Relaxed structures from a DFT study of randomly placed interstitial N atoms in W (Im-3m); 12.0 per 100 lattice sites

They can include metastable forms, forms that only their symmetry keeps from distorting, and reference structures, such as a clean host or a free molecule. Many lattices were held, and may come from another functional. Learned potentials proposed many of the starting structures, and made any amorphous part.

A periodic cell (24 N and 200 W atoms), relaxed in PBEsol with the lattice free:
224
Lattice="-3.1976 -6.3545 -12.8583 3.2045 -12.7552 6.4504 -14.3744 -1.5919 4.8198" pbc="T T T"
W -4.818 -7.867 -11.262
W -6.38 -6.33 -9.702
W -3.217 -6.284 -9.735
W -6.385 -9.451 -9.627
W -3.208 -9.503 -9.603
W -7.904 -11.052 -8.099
W -4.745 -7.89 -8.06
W -14.745 -7.815 -8.051
W -4.832 -4.765 -8.138
W -1.767 -14.241 -7.989
W -4.812 -11.062 -8.049
W -1.696 -11.108 -7.963
N -12.819 -7.943 -7.97
W -10.85 -7.937 -7.999
W -7.884 -7.901 -8.044
W -9.511 -12.631 -6.825
W -3.332 -15.888 -6.46
W -0.404 -15.816 -6.458
W -6.4 -12.671 -6.509
W -12.819 -9.517 -6.503
W -9.53 -9.523 -6.453
W -6.372 -9.488 -6.459
N -16.182 -7.823 -6.509
W -12.63 -6.318 -6.523
W -9.502 -6.285 -6.497
W -6.327 -6.339 -6.474
W -3.101 -6.345 -6.502
W -12.766 -12.75 -6.417
W -3.322 -12.663 -6.445
W -15.938 -9.807 -6.428
W -3.194 -9.478 -6.419
W -10.812 -14.119 -5.154
W -14.446 -7.539 -5.085
W -7.922 -14.291 -4.97
W -7.969 -17.517 -4.928
W -4.802 -17.526 -4.918
W -4.88 -14.314 -4.928
N -9.382 -12.651 -4.865
W -7.983 -11.114 -4.852
W -4.885 -11.062 -4.891
N -14.439 -9.5 -4.889
W -11.123 -7.973 -4.885
W -7.919 -7.976 -4.891
W -4.788 -7.92 -4.854
W -7.886 -4.805 -4.86
W -4.694 -4.778 -4.893
N -3.07 -3.369 -4.935
W -1.701 -17.446 -4.849
W -14.76 -14.367 -4.771
N -12.79 -14.292 -4.798
W -1.76 -14.197 -4.812
W -14.379 -11.466 -4.779
W -11.161 -11.135 -4.826
W -1.625 -7.977 -4.769
W -1.699 -11.114 -4.741
W -1.561 -4.855 -4.474
W -11.233 -4.812 -4.49
W -12.841 -9.502 -3.576
W -9.52 -6.45 -3.522
W -16.039 -6.219 -3.519
W -6.347 -15.918 -3.377
W -6.287 -19.076 -3.261
W -9.55 -15.885 -3.318
W -3.287 -15.91 -3.296
W -0.116 -15.796 -3.319
W -6.458 -12.694 -3.283
W -3.614 -12.684 -3.287
W -15.945 -9.519 -3.278
W -6.312 -3.297 -3.277
W -9.573 -19.1 -3.203
W -12.805 -18.634 -3.161
N -11.055 -14.366 -3.155
W -12.77 -12.867 -3.191
N -1.65 -12.639 -3.212
W -3.322 -9.563 -3.235
W -9.584 -9.541 -3.246
W -6.428 -9.525 -3.223
W -12.794 -6.441 -3.248
W -6.373 -6.39 -3.246
W -3.266 -6.416 -3.16
W -12.768 -15.683 -3.091
W 0.323 -12.739 -3.11
W -0.045 -9.554 -3.095
W -9.603 -12.684 -2.919
W -3.217 -3.294 -2.938
W -7.857 -17.461 -1.962
W -7.891 -14.378 -1.944
W -4.735 -17.513 -1.658
W -4.88 -14.374 -1.658
N -0.011 -14.251 -1.732
W -1.991 -14.24 -1.697
W -10.807 -17.384 -1.595
N -12.777 -17.2 -1.631
W -14.512 -14.252 -1.586
W -1.692 -11.192 -1.6
W -14.364 -11.088 -1.632
W -7.972 -11.109 -1.641
W -4.898 -11.138 -1.588
N -12.675 -9.626 -1.627
W -1.976 -8.061 -1.595
W -11.192 -8.032 -1.579
W -4.924 -7.964 -1.604
W -8.043 -7.916 -1.618
N -15.757 -6.567 -1.6
N -9.595 -6.408 -1.583
W -7.993 -4.86 -1.575
W -4.83 -4.823 -1.559
W -1.588 -1.645 -1.556
W -11.188 -11.114 -1.48
W -14.355 -8.02 -1.504
N -0.014 -8.003 -1.458
W -14.309 -4.94 -1.548
W -1.641 -4.818 -1.477
W -11.164 -4.875 -1.445
W -11.043 -14.219 -1.201
W -0.177 -15.774 -0.403
W -12.879 -18.595 -0.1
W -3.202 -15.954 -0.06
N -7.826 -17.506 0.01
W -6.275 -15.967 -0.004
W -12.709 -15.761 0.002
N -7.783 -14.424 0.031
W -6.297 -12.851 0.016
W -3.255 -12.76 0.032
W 0.025 -12.778 -0.04
W -13.079 -12.668 0.023
W -3.319 -9.675 0.001
W -9.485 -9.57 0
W 0.005 -9.631 -0.045
W -6.434 -9.539 0.013
W -3.222 -6.377 0.049
W -6.368 -6.328 0.003
W -6.414 -3.181 0.028
W -0.022 -3.223 0.039
W -3.243 -3.148 0.046
W -9.453 -15.941 0.077
W -9.124 -12.809 0.084
N -11.095 -12.656 0.132
W -0.051 -6.476 0.05
W -12.774 -6.44 0.144
W -12.783 -3.257 0.112
W -9.576 -3.159 0.1
W -12.771 -9.569 0.342
W -9.616 -6.273 0.354
N -7.972 -9.596 1.452
W -1.703 -8.347 1.541
W -11.061 -17.4 1.602
W 1.619 -14.507 1.636
W -4.715 -14.446 1.571
W -1.587 -14.424 1.556
W -1.549 -11.297 1.614
W -4.798 -7.94 1.572
N -1.629 -6.408 1.606
W -4.783 -4.716 1.591
W -1.637 -4.459 1.642
W -4.768 -1.566 1.603
W -11.03 -14.323 1.724
W -11.069 -11.265 1.686
W -4.808 -11.235 1.65
W 1.535 -11.232 1.666
W -11.15 -7.94 1.682
W -7.925 -7.62 1.654
W -14.36 -4.845 1.708
W -11.189 -4.763 1.725
W -7.967 -4.666 1.697
W -14.401 -8.05 1.793
W -7.859 -11.532 1.853
W -7.987 -14.537 2.007
W -7.968 -1.594 1.966
W -9.447 -9.57 2.927
W 0.02 -13.154 3.206
W -3.152 -12.842 3.185
N -0.053 -11.213 3.179
W -3.228 -9.593 3.2
W -0.051 -9.271 3.24
W -6.367 -9.241 3.159
W -3.177 -6.33 3.161
W -0.161 -6.298 3.178
W -6.318 -6.229 3.163
W -6.299 -3.16 3.225
W -6.315 -16.108 3.284
W -12.408 -15.935 3.293
W -6.312 -13.166 3.321
W -12.687 -12.757 3.339
N -6.327 -11.193 3.32
W -12.419 -9.621 3.298
W -12.775 -6.493 3.318
W -9.574 -6.345 3.328
W -12.771 -3.472 3.322
W -9.633 -3.152 3.349
W -9.532 -12.86 3.399
W -9.514 -16.015 3.471
W -4.65 -14.548 4.565
W -1.62 -11.211 4.749
W -4.763 -7.96 4.729
W -4.789 -11.203 4.764
W 1.471 -11.155 4.804
W -8.008 -7.962 4.769
W -1.679 -7.942 4.812
W -7.996 -4.729 4.811
W -1.607 -14.402 4.852
W -11.056 -11.181 4.932
W -7.928 -11.185 4.86
N -9.457 -9.708 4.875
W -11.141 -8.028 4.886
W -11.168 -4.904 4.879
W -11.144 -14.374 4.998
W -7.994 -14.426 5.034
W -3.212 -9.6 6.342
W -3.217 -12.799 6.398
W -0.043 -12.763 6.408
W 3.052 -12.684 6.445
W -12.798 -9.615 6.441
W -6.314 -9.589 6.366
W -12.85 -6.455 6.427
N -4.79 -14.356 6.488
W -6.331 -12.856 6.484
W -9.573 -12.744 6.561
W -9.587 -9.543 6.804
W -7.894 -11.161 8.014
W -11.173 -14.368 8.13
W -11.284 -11.107 8.082
W -8.077 -14.333 8.177
N -9.716 -14.245 9.635

A periodic cell (24 N and 200 W atoms), relaxed in PBEsol with the lattice free:
224
Lattice="0.0062 -6.4715 -12.7603 -12.7226 -6.4715 3.1962 -6.3499 12.9311 -6.3709" pbc="T T T"
W -7.952 4.826 -17.54
W -6.305 3.201 -16.241
W -12.685 3.092 -16.088
W -15.848 -0.01 -15.892
W -9.493 0.401 -15.943
W -9.589 3.298 -15.938
W -6.333 6.418 -15.943
W -10.923 -1.56 -14.574
W -11.341 4.851 -14.462
N -9.418 4.997 -14.518
W -4.834 -1.479 -14.375
W -17.518 1.54 -14.351
W -14.241 1.546 -14.359
W -14.28 -1.677 -14.342
W -17.422 -1.64 -14.271
W -7.938 -1.505 -14.323
N -6.317 0.155 -14.305
W -11.157 1.596 -14.3
N -6.329 2.895 -14.287
W -7.538 4.683 -14.341
W -7.985 1.616 -14.22
W -4.626 1.635 -14.225
W -9.57 6.49 -12.864
W -9.518 -6.467 -12.75
W -3.168 -3.26 -12.757
W -12.605 -0.448 -12.754
N -12.762 1.476 -12.756
W -15.908 3.089 -12.795
W -9.607 3.221 -12.793
W -6.358 9.619 -12.8
W -12.727 -3.363 -12.739
W -9.574 -3.274 -12.714
W -15.85 -3.244 -12.717
W -6.4 -3.157 -12.718
N -11.235 -1.986 -12.711
W -3.212 -0.346 -12.664
W -15.873 -0.057 -12.744
W -9.49 0.022 -12.677
N -3.164 1.601 -12.703
W -12.751 3.412 -12.705
W -6.303 6.448 -12.727
W -6.267 3.317 -12.376
W -6.346 0.01 -12.345
W -7.919 -8.059 -11.221
W -14.37 -8.041 -11.23
W -11.13 -8.043 -11.185
W -4.767 -7.757 -11.227
W -7.974 -4.857 -11.178
W -1.564 -4.87 -11.2
W -4.76 -4.734 -11.178
W -17.48 1.548 -11.181
W -14.271 1.549 -11.216
W -11.158 1.592 -11.187
W -11.175 4.855 -11.225
W -8.282 4.916 -11.224
W -7.938 8.076 -11.216
N -12.766 -6.415 -11.145
W -11.154 -4.965 -11.11
W -14.314 -4.91 -11.09
W -1.694 -1.696 -11.062
W -17.352 -1.586 -11.146
W -14.241 -1.629 -11.11
W -7.987 -1.647 -11.108
W -4.796 -1.639 -11.05
W -8.022 1.662 -11.125
W -4.669 1.661 -11.053
W -14.363 4.706 -11.12
N -6.322 4.958 -11.085
W -4.357 4.958 -11.026
W -11.086 -1.603 -10.798
W -6.344 -6.354 -9.667
W -9.527 -9.732 -9.592
W -12.8 -9.395 -9.643
W -9.525 -6.515 -9.591
W -3.164 -6.402 -9.593
W -9.542 -3.312 -9.57
W -6.359 -3.229 -9.572
W -15.847 0.05 -9.554
W -15.896 3.144 -9.607
W -12.764 3.204 -9.577
W -9.655 3.255 -9.633
W -12.799 6.447 -9.608
W -9.553 6.544 -9.647
W -6.329 6.488 -9.6
W -6.234 9.685 -9.599
N -12.696 -11.331 -9.547
W -3.195 -3.279 -9.535
W -12.682 -3.231 -9.482
W -15.774 -2.919 -9.523
W -12.7 0.034 -9.506
W -3.163 -0.03 -9.48
W -9.511 0.064 -9.491
W -6.646 3.401 -9.549
W -6.4 0.044 -9.426
N -4.706 3.189 -9.42
W -12.736 -6.423 -9.21
W -17.482 4.763 -8.312
W -11.164 4.9 -8.339
W -7.648 -8.153 -8.237
W -11.201 8.045 -8.067
N -9.546 -8.361 -7.973
W -7.959 -4.92 -8.032
W -1.582 -4.872 -7.982
W -11.064 -4.84 -7.992
W -7.994 -1.889 -8.035
W -17.445 1.604 -7.99
W -14.281 1.636 -7.976
W -11.151 1.665 -8.003
W -4.733 1.661 -7.987
W -14.358 4.805 -8.023
W -8.025 4.997 -7.998
W -7.935 8.083 -8.009
W -11.474 -8.195 -7.898
W -14.312 -4.858 -7.922
W -4.832 -4.805 -7.943
W -1.616 -1.653 -7.935
W -11.098 -1.551 -7.886
W -4.758 -1.594 -7.933
W -14.137 -1.532 -7.902
N -7.935 0.057 -7.943
W -8.025 2.009 -7.95
W -4.672 4.833 -7.932
W -9.502 -6.918 -6.485
N -9.472 -4.921 -6.485
W -9.569 6.501 -6.458
W -6.335 6.473 -6.488
W -6.389 -6.719 -6.357
N -6.411 -4.771 -6.431
W -3.161 -3.225 -6.378
W -12.68 0.082 -6.364
W -9.541 0.134 -6.399
W -6.392 0.139 -6.417
W -15.883 3.25 -6.386
W -12.735 3.271 -6.383
W -9.633 3.337 -6.387
W -6.424 3.352 -6.401
N -17.459 4.774 -6.375
N -11.283 4.784 -6.418
W -12.765 6.347 -6.416
W -6.363 9.609 -6.434
W -9.572 9.691 -6.35
W -12.781 -9.792 -6.329
W -12.784 -6.534 -6.303
W -15.483 -3.197 -6.306
W -12.587 -3.198 -6.347
W -9.566 -2.921 -6.266
W -6.347 -2.833 -6.347
W -3.184 -0.07 -6.29
W -15.791 0.117 -6.329
W -3.064 2.841 -6.278
W -15.893 6.352 -6.31
W -6.411 12.593 -6.318
W -11.054 -5.011 -5.136
W -11.168 -8.208 -4.861
W -8.002 -5.204 -4.878
W -7.978 4.909 -4.855
W -4.738 4.874 -4.871
W -11.204 7.759 -4.89
W -7.951 8.099 -4.883
W -14.233 -4.913 -4.769
W -4.834 -4.785 -4.832
W -1.523 -1.631 -4.816
W -17.478 1.619 -4.796
W -11.139 1.635 -4.795
W -14.276 1.67 -4.786
W -8.015 1.716 -4.81
W -5.095 1.705 -4.804
W -14.35 8.015 -4.786
W -4.72 8.117 -4.806
N -11.078 9.7 -4.786
W -14.255 -1.57 -4.697
W -4.781 -1.613 -4.71
W -11.153 -1.474 -4.746
W -7.956 -1.256 -4.718
N -3.155 1.454 -4.714
W -14.294 4.809 -4.729
N -8.258 -3.231 -4.646
W -11.044 4.819 -4.51
W -17.426 4.77 -4.432
W -6.321 6.501 -3.506
N -15.862 -1.684 -3.26
W -3.188 6.468 -3.254
W -12.668 -6.472 -3.21
W -9.578 -6.479 -3.216
N -11.148 -4.846 -3.184
W -12.615 -3.273 -3.195
W -9.697 -3.297 -3.183
W -6.809 -3.272 -3.211
N -4.84 -3.332 -3.232
W -2.864 -3.258 -3.237
W -12.696 0.041 -3.227
W -15.868 0.294 -3.206
W -12.706 3.205 -3.163
W -3.158 3.249 -3.192
W -6.405 3.345 -3.217
N -9.362 4.907 -3.224
W -12.747 6.411 -3.176
W -9.545 -0.01 -3.133
W -6.341 0.086 -3.134
W -3.163 0.052 -3.127
W -9.505 2.934 -3.145
W -15.844 3.251 -3.137
W -4.801 -1.929 -1.704
W -14.316 -1.663 -1.664
W -1.605 -1.676 -1.581
W -11.1 -1.623 -1.586
W -7.961 -1.587 -1.571
N -4.694 0.04 -1.596
W -14.306 1.627 -1.574
W -11.122 1.575 -1.59
W -1.491 1.624 -1.585
W -4.824 2.017 -1.596
W -13.926 -4.909 -1.476
W -8.012 -4.916 -1.539
W -7.939 1.66 -1.539
W -11.062 -4.874 -1.212
W -12.748 -0.033 -0.315
W -3.21 0.023 -0.074
W -6.327 0.078 -0.051
W -6.397 -3.289 0.001
W -12.685 -3.159 0.021
W -12.675 -6.629 0.063
W -9.525 -3.212 0.07
W -11.153 -4.855 1.741

A periodic cell (24 N and 200 W atoms), relaxed in PBEsol with the lattice free:
224
Lattice="0.0113 12.7029 6.4718 -0.0043 6.3636 -12.9679 -15.9238 -0.0092 -0.0097" pbc="T T T"
W -4.777 7.917 -11.385
W -14.306 8.014 -11.386
W -8.055 7.996 -11.389
W -1.718 8.313 -11.379
N -1.393 6.385 -11.334
W -11.214 7.985 -10.998
W -6.693 6.417 -9.92
N -12.931 7.951 -9.85
W -9.653 6.292 -9.802
W -2.788 6.345 -9.782
W -15.866 6.359 -9.79
N -4.737 6.352 -9.819
W -6.409 9.541 -9.771
W -15.912 9.596 -9.847
W -12.748 6.014 -9.721
W -9.541 9.627 -9.739
W -12.656 9.867 -9.693
N -4.813 11.082 -9.748
W -3.256 12.671 -9.688
W -12.765 12.757 -9.476
W -3.232 9.602 -9.382
W -7.995 4.664 -8.524
W -14.371 14.452 -8.485
N -9.548 14.457 -8.306
W -4.751 4.765 -8.249
W -14.287 7.899 -8.221
W -8.044 8.02 -8.157
W -14.36 11.143 -8.155
N -3.15 14.395 -8.217
W -14.353 4.726 -8.088
W -11.135 4.684 -8.134
W -1.572 4.749 -8.074
W -4.854 7.838 -8.149
W -1.535 7.981 -8.097
W -1.555 11.13 -8.082
W -11.076 11.247 -8.116
W -7.928 11.154 -8.121
N -6.373 12.591 -8.105
W -1.26 14.172 -8.098
W -11.047 7.916 -8.023
W -7.691 14.184 -8.018
W -5.024 14.182 -7.998
W -11.433 14.311 -8.01
W -4.819 11.126 -7.755
W -6.495 6.264 -6.908
W -12.673 9.569 -6.816
W -12.717 6.309 -6.552
N -9.651 7.967 -6.552
N -1.571 9.531 -6.574
W -3.175 15.847 -6.575
W -9.55 15.87 -6.577
N -12.783 17.475 -6.619
W -12.734 3.238 -6.482
W -6.365 3.218 -6.522
W -3.21 3.211 -6.502
W -0.026 3.205 -6.452
N -7.94 4.614 -6.535
W -9.472 6.023 -6.533
W -3.161 6.326 -6.534
W -15.885 6.357 -6.517
W -15.557 9.477 -6.517
W -6.454 9.467 -6.48
W -9.575 12.813 -6.457
N -14.348 14.154 -6.508
W -15.902 15.794 -6.484
W -3.52 9.375 -6.42
W -9.532 9.913 -6.403
W -12.823 12.636 -6.417
W -15.807 12.653 -6.41
W -3.141 12.727 -6.406
W -6.346 15.906 -6.441
W -12.858 15.543 -6.311
W -6.336 12.658 -6.132
W -1.573 11.03 -5.174
N -9.587 11.449 -4.995
W -11.165 17.409 -4.97
W -8.038 17.475 -5.036
W -14.339 4.779 -4.912
W -11.142 4.774 -4.899
W -4.786 4.818 -4.924
W -1.597 4.809 -4.907
N -6.375 6.362 -4.95
W -14.253 7.924 -4.866
W -11.119 7.949 -4.914
W -7.959 7.923 -4.867
W -1.574 7.945 -4.903
W -7.964 14.347 -4.862
W -1.566 17.123 -4.916
W -14.323 17.441 -4.914
W -4.73 17.507 -4.895
W -4.863 7.85 -4.833
N -12.713 9.394 -4.85
W -11.491 11.061 -4.77
W -11.201 14.25 -4.793
W -1.555 14.19 -4.813
W -4.674 14.343 -4.845
W -7.683 10.998 -4.712
W -14.374 11.076 -4.728
W -4.668 11.051 -4.749
W -7.897 4.814 -4.555
W -14.4 14.202 -4.49
W -3.171 3.231 -3.359
W -12.733 6.337 -3.357
W -6.253 12.763 -3.447
W -12.763 3.209 -3.337
W -9.534 3.203 -3.296
W -0.018 3.203 -3.288
W -9.547 6.376 -3.261
W -3.161 6.402 -3.299
W -0.017 6.381 -3.32
W -9.588 15.817 -3.348
W -6.323 15.86 -3.345
W -6.341 3.243 -3.217
W -9.525 9.528 -3.16
W -6.287 9.496 -3.162
W -0.027 9.547 -3.178
W -3.126 9.555 -3.188
N -1.607 11.121 -3.214
W -9.566 12.656 -3.235
W -3.111 12.674 -3.194
W -12.737 15.801 -3.191
W -3.139 15.818 -3.217
W -0.002 15.863 -3.173
W -0.054 12.613 -3.103
W -12.777 12.684 -3.096
W -6.385 6.405 -2.972
W -12.792 9.526 -2.892
W -11.141 1.597 -1.98
W -14.349 4.737 -1.758
W -1.59 4.798 -1.753
W -14.342 1.604 -1.69
W -1.56 1.596 -1.684
W -11.103 4.746 -1.748
W -4.763 4.79 -1.747
W -14.419 7.894 -1.679
W -11.075 7.925 -1.705
W -7.92 14.24 -1.667
W -8.008 1.612 -1.64
W -4.753 1.6 -1.626
W -7.986 4.753 -1.574
W -1.585 7.938 -1.635
W -7.979 8.004 -1.625
W -4.74 7.99 -1.63
W -11.098 11.145 -1.567
W -7.894 11.162 -1.577
W -11.092 14.311 -1.64
W -4.772 14.302 -1.604
W -4.785 11.157 -1.517
N -6.364 12.724 -1.532
W -14.373 14.318 -1.531
W -1.606 14.299 -1.539
W -14.344 11.115 -1.415
W -1.616 11.126 -1.242
W -3.156 3.201 -0.392
W -12.719 6.275 -0.43
W -12.686 3.228 -0.155
W -9.606 0.024 -0.062
W -6.428 3.142 -0.088
W -9.532 6.334 -0.104
W -0.031 6.289 -0.053
W -6.395 6.363 -0.102
W -3.189 6.38 -0.14
W -6.399 0.023 -0.016
W -0.009 0.067 0.031
W -12.665 0.345 -0.031
N -11.085 1.681 0.011
W -15.901 3.22 -0.048
W -9.607 3.17 -0.037
W -12.705 9.176 -0.009
W -6.355 9.535 0.014
W -9.523 9.555 -0.006
W -9.503 12.722 0.017
W -12.707 13.029 -0.007
W -9.481 15.828 -0.049
W -3.205 9.533 0.053
W -0.021 9.463 0.059
N -12.822 11.097 0.15
W -3.205 12.745 0.094
W -0.016 12.759 0.09
W -6.348 12.742 0.387
W -4.848 4.734 1.214
W -7.997 4.739 1.534
N -0.009 4.727 1.517
W -13.968 4.81 1.486
N -12.585 6.355 1.532
W -14.337 7.789 1.479
W -11.084 7.858 1.533
W -7.981 7.893 1.494
W -4.761 7.883 1.486
W -11.117 11.15 1.544
W -11.101 14.355 1.539
N -3.374 3.188 1.603
W -11.038 4.834 1.572
W -1.968 4.8 1.578
W -1.654 7.873 1.554
W -14.347 14.315 1.627
W -7.969 14.347 1.632
W -1.585 14.33 1.632
W -4.735 14.384 1.638
W -14.307 11.088 1.658
W -7.948 11.1 1.656
W -4.781 11.101 1.73
W -1.648 11.161 1.691
W -6.328 6.225 2.861
W -0.048 6.274 3.113
W -6.357 9.154 3.105
W -12.401 9.512 3.095
W -0.309 9.52 3.123
W -9.486 6.414 3.224
W -3.239 9.439 3.236
W -9.486 9.512 3.208
W -9.536 12.688 3.198
W -12.726 12.756 3.168
N -6.343 11.08 3.331
W -3.175 12.725 3.263
W -0.032 12.725 3.255
W -6.37 13.029 3.3
N -14.316 9.844 3.374
W -11.197 11.126 4.826
W -7.915 11.131 4.816
W -4.803 11.13 4.857
W -1.566 11.099 4.874
W -14.292 11.184 4.904
W -3.129 12.672 6.406
